Relaxed crystal structures

Ca8La8Mn7Fe8NbO48 (P1), relaxed in r2SCAN+U:
{"group": "P1", "cell": {"a": 10.912, "b": 10.892, "c": 10.902, "alpha": 60.04, "beta": 120.06, "gamma": 119.59}, "sites": [["Ca", "1a", 0.393, 0.3926, 0.0023], ["Ca", "1a", 0.3537, 0.8409, 0.5177], ["Ca", "1a", 0.8953, 0.8886, 0.5162], ["Ca", "1a", 0.859, 0.3553, 0.0129], ["Ca", "1a", 0.3927, 0.3957, 0.5162], ["Ca", "1a", 0.3544, 0.8476, 0.0118], ["Ca", "1a", 0.8986, 0.8915, 0.0116], ["Ca", "1a", 0.87, 0.3553, 0.5195], ["La", "1a", 0.6189, 0.1026, 0.2662], ["La", "1a", 0.125, 0.128, 0.2632], ["La", "1a", 0.1107, 0.6051, 0.7711], ["La", "1a", 0.6394, 0.6366, 0.7695], ["La", "1a", 0.6161, 0.1042, 0.7824], ["La", "1a", 0.1393, 0.1317, 0.7711], ["La", "1a", 0.1141, 0.6061, 0.2703], ["La", "1a", 0.6435, 0.645, 0.2663], ["Nb", "1a", 0.5003, 0.2451, 0.3919], ["Mn", "1a", 0.501, 0.7461, 0.392], ["Mn", "1a", 0.0007, 0.7454, 0.8925], ["Mn", "1a", 0.0016, 0.2456, 0.8922], ["Mn", "1a", 0.501, 0.2465, 0.8918], ["Mn", "1a", 0.5006, 0.7455, 0.8922], ["Mn", "1a", 0.0017, 0.7453, 0.3928], ["Mn", "1a", 0.0016, 0.2458, 0.3928], ["Fe", "1a", 0.7515, 0.9942, 0.6435], ["Fe", "1a", 0.2537, 0.9913, 0.1442], ["Fe", "1a", 0.251, 0.495, 0.1422], ["Fe", "1a", 0.751, 0.4989, 0.6422], ["Fe", "1a", 0.7537, 0.9953, 0.1438], ["Fe", "1a", 0.2501, 0.9936, 0.6443], ["Fe", "1a", 0.2496, 0.4943, 0.642], ["Fe", "1a", 0.7538, 0.4974, 0.1413], ["O", "1a", 0.3742, 0.1614, 0.5144], ["O", "1a", 0.5883, 0.8764, 0.5162], ["O", "1a", 0.8465, 0.1272, 0.4821], ["O", "1a", 0.1241, 0.8993, 0.4838], ["O", "1a", 0.6616, 0.8652, 0.8113], ["O", "1a", 0.3836, 0.0768, 0.3136], ["O", "1a", 0.6304, 0.335, 0.2721], ["O", "1a", 0.4088, 0.623, 0.771], ["O", "1a", 0.3653, 0.3565, 0.2227], ["O", "1a", 0.3869, 0.8764, 0.7337], ["O", "1a", 0.64, 0.1364, 0.5568], ["O", "1a", 0.6163, 0.6191, 0.5478], ["O", "1a", 0.8768, 0.6599, 0.0119], ["O", "1a", 0.084, 0.3699, 0.0103], ["O", "1a", 0.3455, 0.6264, 0.9798], ["O", "1a", 0.6237, 0.4002, 0.9823], ["O", "1a", 0.1607, 0.3628, 0.3086], ["O", "1a", 0.8803, 0.588, 0.8061], ["O", "1a", 0.1256, 0.8364, 0.7732], ["O", "1a", 0.9086, 0.1262, 0.2691], ["O", "1a", 0.8751, 0.8632, 0.7354], ["O", "1a", 0.8879, 0.3763, 0.2336], ["O", "1a", 0.1293, 0.6291, 0.0452], ["O", "1a", 0.1204, 0.1163, 0.0472], ["O", "1a", 0.3815, 0.1587, 0.0171], ["O", "1a", 0.5877, 0.8682, 0.0145], ["O", "1a", 0.8529, 0.1233, 0.9872], ["O", "1a", 0.122, 0.8976, 0.9849], ["O", "1a", 0.6719, 0.8738, 0.3037], ["O", "1a", 0.3796, 0.0859, 0.8084], ["O", "1a", 0.6208, 0.3385, 0.767], ["O", "1a", 0.4092, 0.6132, 0.2703], ["O", "1a", 0.3721, 0.3608, 0.7392], ["O", "1a", 0.3869, 0.872, 0.2306], ["O", "1a", 0.6345, 0.1339, 0.0393], ["O", "1a", 0.6133, 0.6123, 0.0466], ["O", "1a", 0.8769, 0.6622, 0.5112], ["O", "1a", 0.0879, 0.3656, 0.5152], ["O", "1a", 0.3376, 0.6178, 0.4872], ["O", "1a", 0.6195, 0.409, 0.4779], ["O", "1a", 0.1566, 0.3661, 0.8053], ["O", "1a", 0.8794, 0.5871, 0.3064], ["O", "1a", 0.1282, 0.834, 0.2753], ["O", "1a", 0.9136, 0.1202, 0.7754], ["O", "1a", 0.8814, 0.8677, 0.2322], ["O", "1a", 0.88, 0.3711, 0.7335], ["O", "1a", 0.1241, 0.625, 0.5478], ["O", "1a", 0.112, 0.1116, 0.5466]]}

Ca8La8Mn7Fe8TiO48 (P1), relaxed in r2SCAN+U:
{"group": "P1", "cell": {"a": 10.866, "b": 10.864, "c": 10.866, "alpha": 60.06, "beta": 119.94, "gamma": 119.79}, "sites": [["Ca", "1a", 0.393, 0.3926, 0.0023], ["Ca", "1a", 0.3565, 0.8528, 0.5064], ["Ca", "1a", 0.8933, 0.8906, 0.5069], ["Ca", "1a", 0.8575, 0.357, 0.0047], ["Ca", "1a", 0.3936, 0.3932, 0.5069], ["Ca", "1a", 0.3564, 0.8543, 0.0047], ["Ca", "1a", 0.8953, 0.8918, 0.0058], ["Ca", "1a", 0.8615, 0.3562, 0.5071], ["La", "1a", 0.6152, 0.1102, 0.2603], ["La", "1a", 0.1325, 0.1336, 0.2599], ["La", "1a", 0.1131, 0.6112, 0.7617], ["La", "1a", 0.6383, 0.6362, 0.7623], ["La", "1a", 0.6146, 0.1099, 0.7658], ["La", "1a", 0.138, 0.1344, 0.7625], ["La", "1a", 0.1141, 0.6115, 0.2613], ["La", "1a", 0.6392, 0.6383, 0.2613], ["Ti", "1a", 0.4997, 0.2482, 0.3841], ["Mn", "1a", 0.5006, 0.7486, 0.3846], ["Mn", "1a", 0.0004, 0.7485, 0.8844], ["Mn", "1a", 0.0009, 0.2488, 0.8844], ["Mn", "1a", 0.5004, 0.2487, 0.8842], ["Mn", "1a", 0.5005, 0.7485, 0.8845], ["Mn", "1a", 0.0007, 0.7483, 0.3845], ["Mn", "1a", 0.0007, 0.2487, 0.3847], ["Fe", "1a", 0.7512, 0.9979, 0.6358], ["Fe", "1a", 0.252, 0.9975, 0.1356], ["Fe", "1a", 0.2503, 0.4973, 0.1343], ["Fe", "1a", 0.7515, 0.4991, 0.6347], ["Fe", "1a", 0.751, 0.9977, 0.135], ["Fe", "1a", 0.2511, 0.9986, 0.6349], ["Fe", "1a", 0.2507, 0.4976, 0.6349], ["Fe", "1a", 0.752, 0.4983, 0.1348], ["O", "1a", 0.3743, 0.1622, 0.5063], ["O", "1a", 0.5872, 0.8742, 0.5036], ["O", "1a", 0.8472, 0.1305, 0.476], ["O", "1a", 0.1226, 0.9019, 0.4759], ["O", "1a", 0.6596, 0.8671, 0.8001], ["O", "1a", 0.3799, 0.0854, 0.2998], ["O", "1a", 0.6282, 0.3403, 0.2638], ["O", "1a", 0.4076, 0.6238, 0.7643], ["O", "1a", 0.3698, 0.3652, 0.2213], ["O", "1a", 0.3847, 0.8767, 0.7263], ["O", "1a", 0.6335, 0.1328, 0.5426], ["O", "1a", 0.617, 0.621, 0.5384], ["O", "1a", 0.8765, 0.6622, 0.0047], ["O", "1a", 0.0855, 0.3739, 0.0027], ["O", "1a", 0.347, 0.6299, 0.9753], ["O", "1a", 0.6224, 0.4019, 0.9754], ["O", "1a", 0.1592, 0.3664, 0.2991], ["O", "1a", 0.8804, 0.5904, 0.7985], ["O", "1a", 0.1254, 0.8404, 0.7647], ["O", "1a", 0.9062, 0.1229, 0.2651], ["O", "1a", 0.8739, 0.8661, 0.7264], ["O", "1a", 0.8859, 0.3772, 0.2257], ["O", "1a", 0.13, 0.633, 0.0375], ["O", "1a", 0.1177, 0.1201, 0.0382], ["O", "1a", 0.378, 0.1621, 0.0062], ["O", "1a", 0.5879, 0.8725, 0.0054], ["O", "1a", 0.8494, 0.1276, 0.9784], ["O", "1a", 0.1213, 0.9014, 0.9765], ["O", "1a", 0.6589, 0.8686, 0.2982], ["O", "1a", 0.3797, 0.0896, 0.7997], ["O", "1a", 0.6239, 0.3407, 0.7629], ["O", "1a", 0.4087, 0.6215, 0.2664], ["O", "1a", 0.3734, 0.3658, 0.7275], ["O", "1a", 0.3832, 0.874, 0.2252], ["O", "1a", 0.631, 0.1336, 0.0357], ["O", "1a", 0.6143, 0.6173, 0.0379], ["O", "1a", 0.8779, 0.6632, 0.5054], ["O", "1a", 0.0889, 0.3731, 0.5046], ["O", "1a", 0.348, 0.6281, 0.4769], ["O", "1a", 0.6219, 0.4061, 0.4754], ["O", "1a", 0.1581, 0.3689, 0.7975], ["O", "1a", 0.8796, 0.59, 0.2989], ["O", "1a", 0.124, 0.8393, 0.2636], ["O", "1a", 0.9102, 0.1221, 0.7673], ["O", "1a", 0.8747, 0.8669, 0.2265], ["O", "1a", 0.8821, 0.3743, 0.726], ["O", "1a", 0.1295, 0.6322, 0.5374], ["O", "1a", 0.1129, 0.1167, 0.538]]}

Ca8La8Mn7Fe8GeO48 (P1), relaxed in r2SCAN+U:
{"group": "P1", "cell": {"a": 10.848, "b": 10.848, "c": 10.855, "alpha": 60.06, "beta": 119.95, "gamma": 119.82}, "sites": [["Ca", "1a", 0.393, 0.3926, 0.0023], ["Ca", "1a", 0.3574, 0.8549, 0.5047], ["Ca", "1a", 0.8935, 0.8913, 0.5054], ["Ca", "1a", 0.8582, 0.3576, 0.0039], ["Ca", "1a", 0.3923, 0.3923, 0.5047], ["Ca", "1a", 0.3569, 0.856, 0.0039], ["Ca", "1a", 0.8938, 0.8917, 0.0039], ["Ca", "1a", 0.8594, 0.3569, 0.505], ["La", "1a", 0.6154, 0.112, 0.2598], ["La", "1a", 0.1347, 0.1345, 0.2594], ["La", "1a", 0.1137, 0.6125, 0.7607], ["La", "1a", 0.6378, 0.6358, 0.7606], ["La", "1a", 0.6147, 0.1119, 0.7627], ["La", "1a", 0.1369, 0.1346, 0.7606], ["La", "1a", 0.1138, 0.6127, 0.2594], ["La", "1a", 0.6376, 0.6371, 0.2597], ["Ge", "1a", 0.4997, 0.2488, 0.3829], ["Mn", "1a", 0.5004, 0.7493, 0.3831], ["Mn", "1a", 0.0003, 0.7492, 0.883], ["Mn", "1a", 0.0006, 0.2494, 0.883], ["Mn", "1a", 0.5002, 0.2493, 0.883], ["Mn", "1a", 0.5004, 0.7494, 0.8829], ["Mn", "1a", 0.0003, 0.749, 0.3831], ["Mn", "1a", 0.0005, 0.2494, 0.3832], ["Fe", "1a", 0.7498, 0.9989, 0.6331], ["Fe", "1a", 0.2523, 0.9997, 0.1344], ["Fe", "1a", 0.2513, 0.4975, 0.1341], ["Fe", "1a", 0.7505, 0.4985, 0.6327], ["Fe", "1a", 0.7508, 0.9982, 0.1337], ["Fe", "1a", 0.2519, 0.9996, 0.6328], ["Fe", "1a", 0.2503, 0.4983, 0.6334], ["Fe", "1a", 0.7508, 0.4985, 0.1342], ["O", "1a", 0.3763, 0.1643, 0.5014], ["O", "1a", 0.5877, 0.8737, 0.5032], ["O", "1a", 0.848, 0.1295, 0.4758], ["O", "1a", 0.1205, 0.9018, 0.4753], ["O", "1a", 0.6586, 0.8691, 0.7972], ["O", "1a", 0.3818, 0.0904, 0.2999], ["O", "1a", 0.6249, 0.3398, 0.265], ["O", "1a", 0.4079, 0.6242, 0.7632], ["O", "1a", 0.374, 0.3647, 0.2243], ["O", "1a", 0.3833, 0.8763, 0.7248], ["O", "1a", 0.6294, 0.1354, 0.5365], ["O", "1a", 0.6155, 0.6196, 0.536], ["O", "1a", 0.876, 0.6617, 0.0033], ["O", "1a", 0.0874, 0.3737, 0.0029], ["O", "1a", 0.3479, 0.6289, 0.9753], ["O", "1a", 0.6208, 0.4018, 0.9755], ["O", "1a", 0.1583, 0.3686, 0.2966], ["O", "1a", 0.8803, 0.5915, 0.7962], ["O", "1a", 0.1257, 0.8423, 0.7633], ["O", "1a", 0.9068, 0.1234, 0.264], ["O", "1a", 0.8738, 0.867, 0.7254], ["O", "1a", 0.8831, 0.376, 0.225], ["O", "1a", 0.1298, 0.6333, 0.0356], ["O", "1a", 0.1163, 0.1198, 0.0361], ["O", "1a", 0.3764, 0.1621, 0.0036], ["O", "1a", 0.5873, 0.8736, 0.0033], ["O", "1a", 0.8487, 0.1289, 0.9765], ["O", "1a", 0.1211, 0.9014, 0.9761], ["O", "1a", 0.6589, 0.8689, 0.2971], ["O", "1a", 0.3806, 0.0912, 0.7968], ["O", "1a", 0.6254, 0.3421, 0.7632], ["O", "1a", 0.4076, 0.6238, 0.2635], ["O", "1a", 0.3733, 0.3664, 0.7254], ["O", "1a", 0.3838, 0.8764, 0.2248], ["O", "1a", 0.6304, 0.134, 0.0352], ["O", "1a", 0.6158, 0.6196, 0.0359], ["O", "1a", 0.8756, 0.6622, 0.5027], ["O", "1a", 0.088, 0.3739, 0.5029], ["O", "1a", 0.3475, 0.629, 0.4751], ["O", "1a", 0.6189, 0.402, 0.4728], ["O", "1a", 0.1581, 0.3691, 0.7964], ["O", "1a", 0.8806, 0.5911, 0.2969], ["O", "1a", 0.1261, 0.8416, 0.264], ["O", "1a", 0.9079, 0.1238, 0.7639], ["O", "1a", 0.8741, 0.8671, 0.2246], ["O", "1a", 0.8826, 0.3757, 0.725], ["O", "1a", 0.1295, 0.6332, 0.5364], ["O", "1a", 0.1157, 0.1196, 0.536]]}

Ca8La8Mn7Fe8SiO48 (P1), relaxed in r2SCAN+U:
{"group": "P1", "cell": {"a": 10.824, "b": 10.818, "c": 10.836, "alpha": 60.03, "beta": 119.95, "gamma": 119.86}, "sites": [["Ca", "1a", 0.393, 0.3926, 0.0023], ["Ca", "1a", 0.3597, 0.8609, 0.4991], ["Ca", "1a", 0.8944, 0.8934, 0.5012], ["Ca", "1a", 0.8597, 0.3592, 0.0004], ["Ca", "1a", 0.3919, 0.3902, 0.4997], ["Ca", "1a", 0.3588, 0.8595, 0.0005], ["Ca", "1a", 0.8927, 0.8924, -0.0006], ["Ca", "1a", 0.8583, 0.3587, 0.5003], ["La", "1a", 0.6162, 0.1168, 0.2564], ["La", "1a", 0.1375, 0.1363, 0.2562], ["La", "1a", 0.1154, 0.6154, 0.7572], ["La", "1a", 0.6379, 0.636, 0.7563], ["La", "1a", 0.6158, 0.1153, 0.7548], ["La", "1a", 0.1366, 0.1359, 0.7562], ["La", "1a", 0.1148, 0.6155, 0.2548], ["La", "1a", 0.6367, 0.6353, 0.2573], ["Si", "1a", 0.501, 0.251, 0.379], ["Mn", "1a", 0.5011, 0.7513, 0.3789], ["Mn", "1a", 0.0009, 0.751, 0.879], ["Mn", "1a", 0.0012, 0.2512, 0.8789], ["Mn", "1a", 0.5008, 0.2509, 0.8789], ["Mn", "1a", 0.5013, 0.7509, 0.8792], ["Mn", "1a", 0.001, 0.7509, 0.3793], ["Mn", "1a", 0.0013, 0.2514, 0.379], ["Fe", "1a", 0.7487, 1.0013, 0.6274], ["Fe", "1a", 0.254, 1.0033, 0.131], ["Fe", "1a", 0.2534, 0.4985, 0.1315], ["Fe", "1a", 0.75, 0.4986, 0.6276], ["Fe", "1a", 0.7508, 0.9996, 0.1296], ["Fe", "1a", 0.2542, 1.0026, 0.6277], ["Fe", "1a", 0.2513, 0.5004, 0.6294], ["Fe", "1a", 0.75, 0.4993, 0.1315], ["O", "1a", 0.3819, 0.1645, 0.4929], ["O", "1a", 0.5886, 0.8748, 0.5], ["O", "1a", 0.8495, 0.1299, 0.4727], ["O", "1a", 0.1192, 0.9032, 0.4723], ["O", "1a", 0.6583, 0.8726, 0.7916], ["O", "1a", 0.3869, 0.1032, 0.2939], ["O", "1a", 0.6209, 0.3421, 0.2654], ["O", "1a", 0.4095, 0.6251, 0.7602], ["O", "1a", 0.3814, 0.3642, 0.231], ["O", "1a", 0.3824, 0.8763, 0.721], ["O", "1a", 0.6233, 0.1393, 0.5231], ["O", "1a", 0.6142, 0.6186, 0.5305], ["O", "1a", 0.8759, 0.6618, -0.0007], ["O", "1a", 0.0904, 0.3743, 0.0008], ["O", "1a", 0.3497, 0.6276, 0.9732], ["O", "1a", 0.6191, 0.402, 0.9736], ["O", "1a", 0.1584, 0.372, 0.2915], ["O", "1a", 0.8811, 0.594, 0.7908], ["O", "1a", 0.1271, 0.8462, 0.7593], ["O", "1a", 0.9087, 0.1252, 0.2603], ["O", "1a", 0.8743, 0.8693, 0.7218], ["O", "1a", 0.8806, 0.3754, 0.2218], ["O", "1a", 0.1305, 0.6347, 0.0308], ["O", "1a", 0.1158, 0.1208, 0.0313], ["O", "1a", 0.3749, 0.1632, -0.0025], ["O", "1a", 0.5873, 0.8753, -0.001], ["O", "1a", 0.8484, 0.1313, 0.9713], ["O", "1a", 0.1213, 0.9022, 0.9738], ["O", "1a", 0.6599, 0.8705, 0.2938], ["O", "1a", 0.3832, 0.0944, 0.7907], ["O", "1a", 0.6281, 0.3445, 0.7611], ["O", "1a", 0.4076, 0.6273, 0.2577], ["O", "1a", 0.3743, 0.3684, 0.7198], ["O", "1a", 0.3855, 0.8804, 0.2219], ["O", "1a", 0.6303, 0.1353, 0.0326], ["O", "1a", 0.6183, 0.6228, 0.0323], ["O", "1a", 0.8739, 0.662, 0.4972], ["O", "1a", 0.0878, 0.3762, 0.4984], ["O", "1a", 0.3477, 0.6316, 0.4704], ["O", "1a", 0.6158, 0.3942, 0.4697], ["O", "1a", 0.1594, 0.3703, 0.793], ["O", "1a", 0.8827, 0.5931, 0.2926], ["O", "1a", 0.1301, 0.8461, 0.2626], ["O", "1a", 0.9059, 0.1271, 0.7573], ["O", "1a", 0.8743, 0.8682, 0.22], ["O", "1a", 0.884, 0.3783, 0.7211], ["O", "1a", 0.1308, 0.6359, 0.5332], ["O", "1a", 0.1206, 0.1249, 0.531]]}
